Relaxed point defects in Pt2Si (I4/mmm)

Each is one defect in a periodic cell, named by the atoms that it adds and removes. Nearby atoms may have rearranged, and its site needn't be the most stable one. Unless it was free, the lattice is the bulk crystal's, which may come from another functional.

Pd in place of one Pt atom (PdPt31Si16), relaxed in r2SCAN:
48
Lattice="0 -7.8905 -5.952 -7.8905 0 -5.952 0 7.8905 -5.952" pbc="T T T"
Pt -7.885 -1.968 -16.364
Pt -7.886 -5.915 -13.381
Pt -7.885 -1.968 -13.392
Pt -5.912 0.003 -13.39
Pt -7.886 1.975 -13.399
Si -7.885 -3.934 -11.906
Si -3.943 -3.941 -11.9
Si -7.885 0.003 -11.903
Si -3.937 0.002 -11.9
Si -7.885 3.948 -11.903
Pt -5.919 -7.881 -10.414
Pd -7.885 -5.915 -10.413
Pt -5.919 -3.949 -10.414
Pt -7.885 -1.971 -10.412
Pt -3.94 -1.969 -10.414
Pt -5.912 0.003 -10.415
Pt -1.961 0.009 -10.414
Pt -7.885 1.976 -10.415
Pt -3.939 1.976 -10.416
Pt -5.913 3.948 -10.415
Si -5.904 -5.915 -8.922
Si -5.912 -1.972 -8.928
Si -1.968 -1.968 -8.928
Si -5.914 1.976 -8.926
Si -1.977 1.975 -8.922
Si -5.912 5.923 -8.928
Pt -3.939 -5.915 -7.437
Pt -5.912 -3.942 -7.438
Pt -1.968 -3.942 -7.438
Pt -7.885 -1.971 -7.439
Pt -3.94 -1.97 -7.438
Pt -5.913 0.002 -7.438
Pt -1.968 0.003 -7.438
Pt -3.942 1.975 -7.437
Pt -5.913 3.948 -7.438
Pt -1.968 3.948 -7.438
Pt -3.94 5.921 -7.438
Si -7.885 -0.006 -5.954
Si -3.937 -3.941 -5.948
Si -3.943 0.002 -5.949
Pt -1.961 -3.949 -4.462
Pt -3.94 -1.97 -4.462
Pt -1.967 0.003 -4.463
Pt -3.942 1.976 -4.464
Pt -1.967 3.948 -4.463
Si -1.968 -1.972 -2.976
Si -1.967 1.976 -2.974
Pt -1.967 0.002 -1.486

Pd in place of one Si atom (PdPt32Si15), relaxed in r2SCAN:
48
Lattice="0 -7.8905 -5.952 -7.8905 0 -5.952 0 7.8905 -5.952" pbc="T T T"
Pt -7.885 -1.999 -16.187
Pt -5.884 0.003 -16.185
Pt -7.885 2.004 -16.186
Si -5.901 -1.982 -14.823
Si -5.9 1.988 -14.822
Pt -7.885 -1.994 -13.318
Pt -5.888 0.003 -13.318
Pt -7.885 2.001 -13.318
Si -7.885 -4.087 -11.902
Si -7.885 0.003 -11.902
Si -3.798 0.003 -11.902
Si -7.886 4.091 -11.902
Pt -7.885 -1.994 -10.486
Pt -5.888 0.003 -10.487
Pt -7.885 2 -10.487
Pt -3.948 -5.909 -10.418
Pt -5.907 -3.95 -10.418
Pt -1.974 -3.935 -10.419
Pt -3.933 -1.977 -10.419
Pt -3.932 1.983 -10.419
Pt -1.973 3.941 -10.418
Pt -5.906 3.956 -10.419
Pt -3.947 5.915 -10.418
Pt -1.998 0.003 -10.235
Si -5.901 -1.982 -8.981
Si -5.9 1.988 -8.982
Si -1.98 -1.982 -8.872
Si -1.98 1.987 -8.871
Pt -7.885 -1.999 -7.618
Pt -5.884 0.003 -7.619
Pt -7.885 2.004 -7.619
Pt -3.932 -5.908 -7.433
Pt -5.906 -3.934 -7.434
Pt -1.973 -3.949 -7.434
Pt -3.947 -1.975 -7.434
Pt -1.991 0.003 -7.366
Pt -3.948 1.981 -7.434
Pt -5.907 3.94 -7.434
Pt -1.974 3.955 -7.433
Pt -3.933 5.913 -7.433
Si -3.939 -3.941 -5.95
Pd -7.884 0.003 -5.95
Si -4.084 0.003 -5.95
Si -3.941 3.946 -5.95
Pt -1.991 0.003 -4.534
Si -1.979 -1.982 -3.029
Si -1.98 1.987 -3.029
Pt -1.998 0.003 -1.665
